Relaxed crystal structures

CsB3H8 (Cmcm), relaxed in r2SCAN:
{"group": "Cmcm", "cell": {"a": 7.37, "b": 8.6, "c": 8.83}, "sites": [["Cs", "4c", 0, 0.1777, 0.25], ["B", "4c", 0, 0.6009, 0.25], ["B", "8f", 0, 0.2216, 0.6479], ["H", "8f", 0, 0.3552, 0.5888], ["H", "8g", 0.1366, 0.5245, 0.25], ["H", "16h", 0.1385, 0.1639, 0.6013]]}

Cs3Sb (Fm-3m), relaxed in r2SCAN:
{"group": "Fm-3m", "cell": {"a": 9.22}, "sites": [["Sb", "4a", 0, 0, 0], ["Cs", "4b", 0.5, 0.5, 0.5], ["Cs", "8c", 0.25, 0.25, 0.25]]}

Cs2O (R-3m), relaxed in PBEsol:
{"group": "R-3m", "cell": {"a": 4.11, "c": 20.811}, "sites": [["O", "3a", 0, 0, 0], ["Cs", "6c", 0, 0, 0.2609]]}

Cs2O (I41/amd), relaxed in PBEsol:
{"group": "I4_1/amd", "origin": 1, "cell": {"a": 6.069, "c": 11.853}, "sites": [["O", "4a", 0, 0, 0], ["Cs", "8e", 0, 0, 0.2196]]}

CsRbKP (F-43m), relaxed in r2SCAN:
{"group": "F-43m", "cell": {"a": 8.271}, "sites": [["P", "4a", 0, 0, 0], ["Cs", "4b", 0.5, 0.5, 0.5], ["Rb", "4c", 0.25, 0.25, 0.25], ["K", "4d", 0.75, 0.75, 0.75]]}

CsRbKP (P-3m1), relaxed in r2SCAN:
{"group": "P-3m1", "cell": {"a": 5.789, "c": 11.066}, "sites": [["P", "2d", "1/3", "2/3", 0.2405], ["K", "2c", 0, 0, 0.2382], ["Rb", "2d", "1/3", "2/3", 0.9212], ["Cs", "2d", "1/3", "2/3", 0.5895]]}

CsRbKP (P63mc), relaxed in r2SCAN:
{"group": "P6_3mc", "cell": {"a": 5.8, "c": 11.035}, "sites": [["P", "2b", "1/3", "2/3", 0.25], ["K", "2a", 0, 0, 0.2485], ["Rb", "2b", "1/3", "2/3", 0.917], ["Cs", "2b", "1/3", "2/3", 0.5844]]}
